Relaxed structures: P63/mmc Co(10-10) on Pm-3m ScAl3(100)

5 cells of Co(10-10) on 3 of ScAl3(100), with [0001] along [010]; the film is strained by +1.9% and −0.8% in the plane and −0.6% along its normal. The learned potential PET-MAD placed the film on the substrate, for up to three pairs of terminations. DFT then relaxed up to 6 Å on each side of the interface, with the rest of the substrate held and the rest of the film rigid, and the same atoms of each slab alone.

The interface (Al27Co60Sc9), relaxed in r2SCAN+rVV10:
96
Lattice="4.0794 0 0 0 12.2383 0 0 0 38.4" pbc="T T F"
Al 2.039 2.045 7.538
Al 2.039 6.124 7.538
Al 2.039 10.204 7.538
Sc 0 0.003 7.56
Sc 0 4.083 7.56
Sc 0 8.162 7.56
Al 2.042 0.006 9.567
Al 0 2.043 9.567
Al 2.042 4.086 9.567
Al 0 6.122 9.567
Al 2.042 8.165 9.567
Al 0 10.202 9.567
Sc 0 0.001 11.642
Al 2.041 2.042 11.635
Sc 0 4.08 11.642
Al 2.041 6.121 11.635
Sc 0 8.16 11.642
Al 2.041 10.201 11.635
Al 2.076 0.003 13.688
Al 0.03 2.046 13.668
Al 2.075 4.086 13.68
Al 0.025 6.125 13.67
Al 2.076 8.162 13.685
Al 0.03 10.199 13.671
Sc 0.071 0.012 15.722
Al 2.116 2.047 15.74
Sc 0.077 4.109 15.708
Sc 0.079 8.144 15.72
Al 2.118 10.208 15.737
Al 2.112 6.129 15.805
Al 0.083 2.116 17.626
Al 0.09 10.169 17.623
Al 0.035 6.113 17.736
Al 2.228 4.052 17.881
Al 2.233 8.215 17.899
Al 2.163 0.015 17.966
Co 0.314 3.881 19.27
Co 0.32 8.461 19.297
Co 0.467 1.23 19.723
Co 0.455 11.128 19.703
Co 0.547 6.193 19.985
Co 2.475 2.495 20.064
Co 2.469 9.859 20.062
Co 2.518 4.947 20.262
Co 2.52 7.41 20.29
Co 2.51 0.062 20.395
Co 0.444 2.551 21.612
Co 0.446 9.813 21.607
Co 0.48 0.058 21.804
Co 0.456 4.879 21.792
Co 0.462 7.479 21.813
Co 2.518 1.332 22.389
Co 2.514 3.719 22.392
Co 2.526 6.177 22.399
Co 2.518 8.645 22.398
Co 2.518 11.029 22.386
Co 0.469 1.298 23.82
Co 0.469 11.066 23.82
Co 0.463 3.712 23.856
Co 0.469 6.179 23.852
Co 0.465 8.653 23.861
Co 2.526 0.063 24.527
Co 2.527 2.508 24.546
Co 2.529 4.951 24.527
Co 2.53 7.41 24.526
Co 2.527 9.858 24.547
Co 0.473 0.063 25.96
Co 0.473 2.511 25.96
Co 0.473 4.958 25.96
Co 0.473 7.406 25.96
Co 0.473 9.854 25.96
Co 2.512 1.287 26.667
Co 2.512 3.734 26.667
Co 2.512 6.182 26.667
Co 2.512 8.63 26.667
Co 2.512 11.077 26.667
Co 0.473 1.287 28.082
Co 0.473 3.734 28.082
Co 0.473 6.182 28.082
Co 0.473 8.63 28.082
Co 0.473 11.077 28.082
Co 2.512 0.063 28.789
Co 2.512 2.511 28.789
Co 2.512 4.958 28.789
Co 2.512 7.406 28.789
Co 2.512 9.854 28.789
Co 0.473 0.063 30.204
Co 0.473 2.511 30.204
Co 0.473 4.958 30.204
Co 0.473 7.406 30.204
Co 0.473 9.854 30.204
Co 2.512 1.287 30.912
Co 2.512 3.734 30.912
Co 2.512 6.182 30.912
Co 2.512 8.63 30.912
Co 2.512 11.077 30.912

The strained slab of P63/mmc Co(10-10) alone (Co60), relaxed in r2SCAN+rVV10:
60
Lattice="4.0794 0 0 0 12.2383 0 0 0 25.6" pbc="T T F"
Co 0.555 1.286 7.211
Co 0.555 3.734 7.211
Co 0.555 6.181 7.211
Co 0.555 8.629 7.211
Co 0.555 11.077 7.211
Co 2.595 0.062 7.821
Co 2.595 2.51 7.821
Co 2.595 4.958 7.821
Co 2.595 7.405 7.821
Co 2.595 9.853 7.821
Co 0.555 0.062 9.244
Co 0.555 2.51 9.244
Co 0.555 4.958 9.244
Co 0.555 7.405 9.244
Co 0.555 9.853 9.244
Co 2.595 1.286 9.96
Co 2.595 3.734 9.96
Co 2.595 6.181 9.96
Co 2.595 8.629 9.96
Co 2.595 11.077 9.96
Co 0.555 1.286 11.381
Co 0.555 3.734 11.381
Co 0.555 6.181 11.381
Co 0.555 8.629 11.381
Co 0.555 11.077 11.381
Co 2.595 0.062 12.097
Co 2.595 2.51 12.097
Co 2.595 4.958 12.097
Co 2.595 7.405 12.097
Co 2.595 9.853 12.097
Co 0.555 0.062 13.507
Co 0.555 2.51 13.507
Co 0.555 4.958 13.507
Co 0.555 7.405 13.507
Co 0.555 9.853 13.507
Co 2.595 1.286 14.215
Co 2.595 3.734 14.215
Co 2.595 6.181 14.215
Co 2.595 8.629 14.215
Co 2.595 11.077 14.215
Co 0.555 1.286 15.63
Co 0.555 3.734 15.63
Co 0.555 6.181 15.63
Co 0.555 8.629 15.63
Co 0.555 11.077 15.63
Co 2.595 0.062 16.337
Co 2.595 2.51 16.337
Co 2.595 4.958 16.337
Co 2.595 7.405 16.337
Co 2.595 9.853 16.337
Co 0.555 0.062 17.752
Co 0.555 2.51 17.752
Co 0.555 4.958 17.752
Co 0.555 7.405 17.752
Co 0.555 9.853 17.752
Co 2.595 1.286 18.459
Co 2.595 3.734 18.459
Co 2.595 6.181 18.459
Co 2.595 8.629 18.459
Co 2.595 11.077 18.459

The interface (Al27Co60Sc9), relaxed in r2SCAN+rVV10:
96
Lattice="4.0794 0 0 0 12.2383 0 0 0 38.4" pbc="T T F"
Al 2.038 0.002 7.453
Al 0.001 2.037 7.454
Al 2.038 4.082 7.453
Al 0.001 6.117 7.454
Al 2.038 8.161 7.453
Al 0.001 10.196 7.454
Al 2.039 2.041 9.495
Al 2.039 6.12 9.495
Al 2.039 10.2 9.495
Sc 4.077 -0.001 9.553
Sc 4.077 4.078 9.553
Sc 4.077 8.158 9.553
Al 2.04 0.001 11.583
Al 4.077 2.039 11.583
Al 2.04 4.08 11.583
Al 4.077 6.118 11.583
Al 2.04 8.159 11.583
Al 4.077 10.198 11.583
Sc 0 0.007 13.597
Al 2.039 2.047 13.629
Sc 0 4.078 13.635
Al 2.039 6.11 13.63
Sc 4.079 8.149 13.598
Al 2.039 10.197 13.596
Al 2.04 0.02 15.631
Al 2.04 8.134 15.634
Al 0 10.197 15.629
Al 0 2.026 15.71
Al 2.039 4.076 15.714
Al 4.079 6.127 15.71
Al 2.04 10.2 17.409
Al 2.04 1.952 17.585
Al 2.039 6.198 17.585
Sc 0 8.237 17.826
Sc 0 12.158 17.821
Sc 4.079 4.074 17.889
Co 2.044 0.395 19.627
Co 2.044 7.731 19.631
Co 2.045 10.18 19.728
Co 2.045 2.873 19.766
Co 2.045 5.253 19.759
Co 0.005 1.632 20.271
Co 0.005 6.495 20.27
Co 0.006 8.992 20.4
Co 0.006 11.372 20.394
Co 0.007 4.062 20.456
Co 2.045 1.6 21.784
Co 2.046 4.063 21.848
Co 2.045 6.525 21.783
Co 2.045 8.947 21.797
Co 2.045 11.417 21.794
Co 0.006 0.398 22.471
Co 0.006 2.809 22.473
Co 0.006 5.317 22.472
Co 0.006 7.727 22.472
Co 0.006 10.183 22.493
Co 2.046 0.392 23.904
Co 2.046 2.829 23.904
Co 2.046 5.296 23.905
Co 2.045 7.733 23.904
Co 2.046 10.182 23.893
Co 0.006 1.612 24.619
Co 0.006 4.063 24.611
Co 0.006 6.513 24.619
Co 0.006 8.954 24.619
Co 0.006 11.41 24.619
Co 2.046 1.615 26.035
Co 2.046 4.063 26.035
Co 2.046 6.51 26.035
Co 2.046 8.958 26.035
Co 2.046 11.406 26.035
Co 0.006 0.391 26.742
Co 0.006 2.839 26.742
Co 0.006 5.287 26.742
Co 0.006 7.734 26.742
Co 0.006 10.182 26.742
Co 2.046 0.391 28.157
Co 2.046 2.839 28.157
Co 2.046 5.287 28.157
Co 2.046 7.734 28.157
Co 2.046 10.182 28.157
Co 0.006 1.615 28.864
Co 0.006 4.063 28.864
Co 0.006 6.51 28.864
Co 0.006 8.958 28.864
Co 0.006 11.406 28.864
Co 2.046 1.615 30.279
Co 2.046 4.063 30.279
Co 2.046 6.51 30.279
Co 2.046 8.958 30.279
Co 2.046 11.406 30.279
Co 0.006 0.391 30.986
Co 0.006 2.839 30.986
Co 0.006 5.287 30.986
Co 0.006 7.734 30.986
Co 0.006 10.182 30.986
